Relaxed structures from a DFT study of CHOH adsorbed on Pt(111)

They can include metastable forms and reference structures, such as a clean host or a free molecule. Learned potentials proposed many of the starting structures, and made any amorphous part.

A slab (CH2OPt76), relaxed in rev-vdW-DF2 with the first 38 atoms held:
80
Lattice="12.1874 0 0 -6.0937 10.5546 0 0 0 22.5" pbc="T T F"
Pt 0 0 6
Pt 4.811 0.555 6
Pt 9.622 1.111 6
Pt 2.245 1.667 6
Pt 7.056 2.222 6
Pt -0.321 2.777 6
Pt 4.49 3.333 6
Pt 9.301 3.889 6
Pt 1.924 4.444 6
Pt 6.735 5 6
Pt -0.641 5.555 6
Pt 4.169 6.111 6
Pt -3.207 6.666 6
Pt 1.604 7.222 6
Pt 6.414 7.777 6
Pt -0.962 8.333 6
Pt 3.849 8.888 6
Pt -3.528 9.444 6
Pt 1.283 9.999 6
Pt 3.207 0.37 8.283
Pt 8.018 0.926 8.283
Pt 0.641 1.481 8.283
Pt 5.452 2.037 8.283
Pt 10.263 2.592 8.283
Pt 2.886 3.148 8.283
Pt 7.697 3.703 8.283
Pt 0.321 4.259 8.283
Pt 5.132 4.814 8.283
Pt -2.245 5.37 8.283
Pt 2.566 5.925 8.283
Pt 7.377 6.481 8.283
Pt 0 7.036 8.283
Pt 4.811 7.592 8.283
Pt -2.566 8.147 8.283
Pt 2.245 8.703 8.283
Pt -5.132 9.258 8.283
Pt -0.321 9.814 8.283
Pt 4.49 10.369 8.283
Pt 1.612 0.183 10.529
Pt 6.436 0.724 10.541
Pt 11.222 1.3 10.529
Pt 3.861 1.844 10.536
Pt 8.666 2.394 10.539
Pt 1.284 2.962 10.54
Pt 6.104 3.514 10.541
Pt -1.287 4.08 10.537
Pt 3.531 4.62 10.519
Pt 8.335 5.187 10.543
Pt 0.963 5.746 10.54
Pt -1.623 6.856 10.543
Pt 0.643 8.514 10.544
Pt -1.927 9.62 10.538
Pt 5.782 6.306 10.56
Pt 3.213 7.418 10.562
Pt -4.208 7.964 10.588
Pt 5.45 9.064 10.582
Pt 2.918 10.152 10.589
Pt 0.039 0.085 12.795
Pt 4.832 0.56 12.827
Pt 9.634 1.129 12.841
Pt 2.268 1.682 12.83
Pt 7.07 2.217 12.834
Pt -0.322 2.811 12.83
Pt 4.504 3.323 12.828
Pt 9.299 3.909 12.831
Pt 1.922 4.45 12.829
Pt 6.739 4.999 12.839
Pt -0.647 5.571 12.828
Pt 4.151 6.054 12.783
Pt -3.23 6.688 12.845
Pt 1.604 7.226 12.84
Pt -0.953 8.342 12.832
Pt -3.511 9.46 12.838
Pt 1.319 9.993 12.847
Pt 6.398 7.804 13.037
Pt 3.885 8.889 13.038
C 5.114 8.279 14.595
H 5.851 9.99 15.05
H 4.733 7.397 15.131
O 5.502 9.181 15.511

A slab (CH2OPt76), relaxed in rev-vdW-DF2 with the first 38 atoms held:
80
Lattice="12.1874 0 0 -6.0937 10.5546 0 0 0 22.5" pbc="T T F"
Pt 0 0 6
Pt 4.811 0.555 6
Pt 9.622 1.111 6
Pt 2.245 1.667 6
Pt 7.056 2.222 6
Pt -0.321 2.777 6
Pt 4.49 3.333 6
Pt 9.301 3.889 6
Pt 1.924 4.444 6
Pt 6.735 5 6
Pt -0.641 5.555 6
Pt 4.169 6.111 6
Pt -3.207 6.666 6
Pt 1.604 7.222 6
Pt 6.414 7.777 6
Pt -0.962 8.333 6
Pt 3.849 8.888 6
Pt -3.528 9.444 6
Pt 1.283 9.999 6
Pt 3.207 0.37 8.283
Pt 8.018 0.926 8.283
Pt 0.641 1.481 8.283
Pt 5.452 2.037 8.283
Pt 10.263 2.592 8.283
Pt 2.886 3.148 8.283
Pt 7.697 3.703 8.283
Pt 0.321 4.259 8.283
Pt 5.132 4.814 8.283
Pt -2.245 5.37 8.283
Pt 2.566 5.925 8.283
Pt 7.377 6.481 8.283
Pt 0 7.036 8.283
Pt 4.811 7.592 8.283
Pt -2.566 8.147 8.283
Pt 2.245 8.703 8.283
Pt -5.132 9.258 8.283
Pt -0.321 9.814 8.283
Pt 4.49 10.369 8.283
Pt 1.608 0.183 10.541
Pt 6.417 0.743 10.541
Pt 11.228 1.302 10.536
Pt 3.849 1.852 10.539
Pt 8.666 2.408 10.534
Pt 1.283 2.965 10.542
Pt 6.096 3.52 10.54
Pt 3.523 4.633 10.536
Pt 8.346 5.182 10.547
Pt 5.778 6.294 10.541
Pt 3.207 7.405 10.534
Pt -4.155 7.955 10.534
Pt 0.644 8.518 10.544
Pt 5.458 9.073 10.536
Pt -1.919 9.62 10.535
Pt 2.891 10.186 10.542
Pt -1.276 4.09 10.584
Pt 0.945 5.737 10.587
Pt -1.58 6.828 10.597
Pt 0.009 0.006 12.833
Pt 4.817 0.578 12.832
Pt 9.627 1.126 12.835
Pt 2.255 1.677 12.834
Pt 7.061 2.236 12.834
Pt -0.309 2.76 12.828
Pt 4.505 3.344 12.832
Pt 1.961 4.447 12.835
Pt 6.74 5.014 12.839
Pt 4.182 6.125 12.834
Pt -3.231 6.691 12.835
Pt 1.637 7.256 12.828
Pt 6.419 7.796 12.831
Pt -0.957 8.384 12.839
Pt 3.866 8.903 12.832
Pt -3.52 9.459 12.833
Pt 1.294 10.017 12.836
Pt 9.282 3.882 12.852
Pt -0.634 5.587 13.034
C -0.675 5.489 14.926
H -2.179 4.36 15.027
O -1.529 4.83 15.645
H 0.057 6.018 15.557

A slab (CH2OPt76), relaxed in rev-vdW-DF2 with the first 38 atoms held:
80
Lattice="12.1874 0 0 -6.0937 10.5546 0 0 0 22.5" pbc="T T F"
Pt 0 0 6
Pt 4.811 0.555 6
Pt 9.622 1.111 6
Pt 2.245 1.667 6
Pt 7.056 2.222 6
Pt -0.321 2.777 6
Pt 4.49 3.333 6
Pt 9.301 3.889 6
Pt 1.924 4.444 6
Pt 6.735 5 6
Pt -0.641 5.555 6
Pt 4.169 6.111 6
Pt -3.207 6.666 6
Pt 1.604 7.222 6
Pt 6.414 7.777 6
Pt -0.962 8.333 6
Pt 3.849 8.888 6
Pt -3.528 9.444 6
Pt 1.283 9.999 6
Pt 3.207 0.37 8.283
Pt 8.018 0.926 8.283
Pt 0.641 1.481 8.283
Pt 5.452 2.037 8.283
Pt 10.263 2.592 8.283
Pt 2.886 3.148 8.283
Pt 7.697 3.703 8.283
Pt 0.321 4.259 8.283
Pt 5.132 4.814 8.283
Pt -2.245 5.37 8.283
Pt 2.566 5.925 8.283
Pt 7.377 6.481 8.283
Pt 0 7.036 8.283
Pt 4.811 7.592 8.283
Pt -2.566 8.147 8.283
Pt 2.245 8.703 8.283
Pt -5.132 9.258 8.283
Pt -0.321 9.814 8.283
Pt 4.49 10.369 8.283
Pt 1.584 0.177 10.541
Pt 6.411 0.741 10.521
Pt 11.224 1.299 10.544
Pt 3.84 1.846 10.536
Pt 8.665 2.406 10.538
Pt 1.281 2.97 10.538
Pt 6.094 3.518 10.539
Pt -1.267 4.088 10.545
Pt 3.525 4.624 10.531
Pt 8.348 5.185 10.538
Pt 5.781 6.297 10.529
Pt -1.596 6.853 10.543
Pt -4.177 7.963 10.538
Pt -1.927 9.623 10.538
Pt 0.986 5.774 10.586
Pt 3.206 7.415 10.57
Pt 0.653 8.505 10.566
Pt 5.417 9.065 10.587
Pt 2.898 10.174 10.566
Pt 4.791 0.569 12.83
Pt 9.622 1.136 12.836
Pt 2.239 1.664 12.829
Pt 7.063 2.249 12.832
Pt -0.317 2.785 12.834
Pt 4.495 3.322 12.833
Pt 9.316 3.91 12.83
Pt 1.932 4.435 12.839
Pt 6.762 5.004 12.831
Pt -0.612 5.583 12.845
Pt 4.222 6.053 12.79
Pt -3.188 6.678 12.833
Pt 6.43 7.776 12.84
Pt -0.966 8.35 12.836
Pt -3.54 9.455 12.832
Pt 1.236 10.076 12.787
Pt 6.072 10.549 12.846
Pt 1.64 7.225 13.02
Pt 3.845 8.871 13.018
C 2.725 8.075 14.547
H 3.285 7.323 15.128
O 2.065 8.961 15.353
H 2.218 8.747 16.294

A slab (CH2OPt76), relaxed in rev-vdW-DF2 with the first 38 atoms held:
80
Lattice="12.1874 0 0 -6.0937 10.5546 0 0 0 22.5" pbc="T T F"
Pt 0 0 6
Pt 4.811 0.555 6
Pt 9.622 1.111 6
Pt 2.245 1.667 6
Pt 7.056 2.222 6
Pt -0.321 2.777 6
Pt 4.49 3.333 6
Pt 9.301 3.889 6
Pt 1.924 4.444 6
Pt 6.735 5 6
Pt -0.641 5.555 6
Pt 4.169 6.111 6
Pt -3.207 6.666 6
Pt 1.604 7.222 6
Pt 6.414 7.777 6
Pt -0.962 8.333 6
Pt 3.849 8.888 6
Pt -3.528 9.444 6
Pt 1.283 9.999 6
Pt 3.207 0.37 8.283
Pt 8.018 0.926 8.283
Pt 0.641 1.481 8.283
Pt 5.452 2.037 8.283
Pt 10.263 2.592 8.283
Pt 2.886 3.148 8.283
Pt 7.697 3.703 8.283
Pt 0.321 4.259 8.283
Pt 5.132 4.814 8.283
Pt -2.245 5.37 8.283
Pt 2.566 5.925 8.283
Pt 7.377 6.481 8.283
Pt 0 7.036 8.283
Pt 4.811 7.592 8.283
Pt -2.566 8.147 8.283
Pt 2.245 8.703 8.283
Pt -5.132 9.258 8.283
Pt -0.321 9.814 8.283
Pt 4.49 10.369 8.283
Pt 1.606 0.186 10.544
Pt 6.421 0.741 10.538
Pt 11.229 1.291 10.533
Pt 3.853 1.853 10.542
Pt 8.664 2.406 10.542
Pt 1.287 2.964 10.54
Pt 6.098 3.52 10.535
Pt -1.283 4.075 10.54
Pt 3.539 4.632 10.536
Pt 8.34 5.186 10.546
Pt 0.965 5.742 10.539
Pt -1.611 6.856 10.534
Pt 3.216 7.406 10.543
Pt 0.645 8.519 10.539
Pt -1.928 9.626 10.536
Pt 2.899 10.179 10.537
Pt 5.788 6.308 10.583
Pt -4.195 7.962 10.597
Pt 5.469 9.054 10.588
Pt 0.007 0.049 12.83
Pt 4.831 0.569 12.831
Pt 9.633 1.127 12.834
Pt 2.26 1.685 12.836
Pt 7.068 2.228 12.837
Pt -0.31 2.801 12.832
Pt 4.505 3.345 12.835
Pt 9.314 3.898 12.84
Pt 1.932 4.457 12.831
Pt -0.624 5.567 12.83
Pt 4.163 6.105 12.827
Pt -3.165 6.663 12.833
Pt 1.613 7.237 12.834
Pt -0.946 8.345 12.832
Pt 3.834 8.916 12.836
Pt -3.49 9.48 12.836
Pt 1.29 10.017 12.833
Pt 6.755 4.975 12.853
Pt 6.439 7.803 13.036
C 6.398 7.695 14.928
H 6.625 5.827 15.02
O 6.515 6.62 15.643
H 6.27 8.587 15.56

A slab (CH2OPt76), relaxed in rev-vdW-DF2 with the first 38 atoms held:
80
Lattice="12.1874 0 0 -6.0937 10.5546 0 0 0 22.5" pbc="T T F"
Pt 0 0 6
Pt 4.811 0.555 6
Pt 9.622 1.111 6
Pt 2.245 1.667 6
Pt 7.056 2.222 6
Pt -0.321 2.777 6
Pt 4.49 3.333 6
Pt 9.301 3.889 6
Pt 1.924 4.444 6
Pt 6.735 5 6
Pt -0.641 5.555 6
Pt 4.169 6.111 6
Pt -3.207 6.666 6
Pt 1.604 7.222 6
Pt 6.414 7.777 6
Pt -0.962 8.333 6
Pt 3.849 8.888 6
Pt -3.528 9.444 6
Pt 1.283 9.999 6
Pt 3.207 0.37 8.283
Pt 8.018 0.926 8.283
Pt 0.641 1.481 8.283
Pt 5.452 2.037 8.283
Pt 10.263 2.592 8.283
Pt 2.886 3.148 8.283
Pt 7.697 3.703 8.283
Pt 0.321 4.259 8.283
Pt 5.132 4.814 8.283
Pt -2.245 5.37 8.283
Pt 2.566 5.925 8.283
Pt 7.377 6.481 8.283
Pt 0 7.036 8.283
Pt 4.811 7.592 8.283
Pt -2.566 8.147 8.283
Pt 2.245 8.703 8.283
Pt -5.132 9.258 8.283
Pt -0.321 9.814 8.283
Pt 4.49 10.369 8.283
Pt 6.396 0.748 10.544
Pt 8.663 2.406 10.544
Pt 6.094 3.513 10.537
Pt 3.536 4.631 10.53
Pt 8.363 5.171 10.542
Pt 0.962 5.746 10.53
Pt 5.788 6.29 10.535
Pt -1.596 6.843 10.538
Pt 3.21 7.411 10.54
Pt -4.158 7.96 10.541
Pt 0.637 8.528 10.536
Pt 5.457 9.067 10.519
Pt -1.928 9.634 10.543
Pt 2.888 10.192 10.541
Pt 1.613 0.197 10.56
Pt 11.232 1.309 10.562
Pt 3.812 1.856 10.587
Pt 1.282 2.955 10.577
Pt -1.252 4.044 10.588
Pt 4.792 0.583 12.846
Pt 9.623 1.12 12.841
Pt 7.069 2.237 12.833
Pt 4.515 3.355 12.835
Pt 9.338 3.888 12.848
Pt 1.966 4.535 12.791
Pt 6.76 5.009 12.828
Pt -0.631 5.582 12.837
Pt 4.197 6.135 12.828
Pt -3.191 6.667 12.835
Pt 1.606 7.264 12.828
Pt 6.432 7.773 12.829
Pt -0.962 8.359 12.832
Pt 3.849 8.902 12.831
Pt -3.522 9.447 12.839
Pt 1.279 10.02 12.83
Pt 6.078 10.504 12.785
Pt 2.237 1.703 13.027
Pt -0.284 2.79 13.028
C 0.961 2.206 14.56
H 0.584 1.333 15.118
O 1.391 3.203 15.392
H 1.274 2.939 16.326
